Relaxed surfaces of AuNaO2 (C2/m)

Miller indices refer to the conventional cell with roughly a = 6.5 Å, b = 3.0 Å, c = 6.4 Å, beta = 123.2°. A slab's termination, or an adsorbate's site, needn't be the most stable one. Unless it was free, the lattice is the bulk crystal's, which may come from another functional.

A (10-1) slab (5 Au, 5 Na and 10 O atoms), relaxed in r2SCAN:
20
Lattice="3.0155 0 0 0 6.1283 0 0 0 27.3963" pbc="T T F"
O 0 3.343 7.554
Au 1.508 4.622 7.902
Na 1.508 1.595 8.02
O 0 5.907 8.291
O 1.508 1.77 10.356
Au 0 3.017 10.839
Na 0 6.076 10.785
O 1.508 4.264 11.318
O 0 0.223 13.179
Au 1.508 1.456 13.698
Na 1.508 4.521 13.698
O 0 2.69 14.218
O 1.508 4.777 16.078
Na 0 2.966 16.611
Au 0 6.025 16.557
O 1.508 1.143 17.04
O 0 3.134 19.105
Na 1.508 1.318 19.376
Au 1.508 4.419 19.495
O 0 5.698 19.843
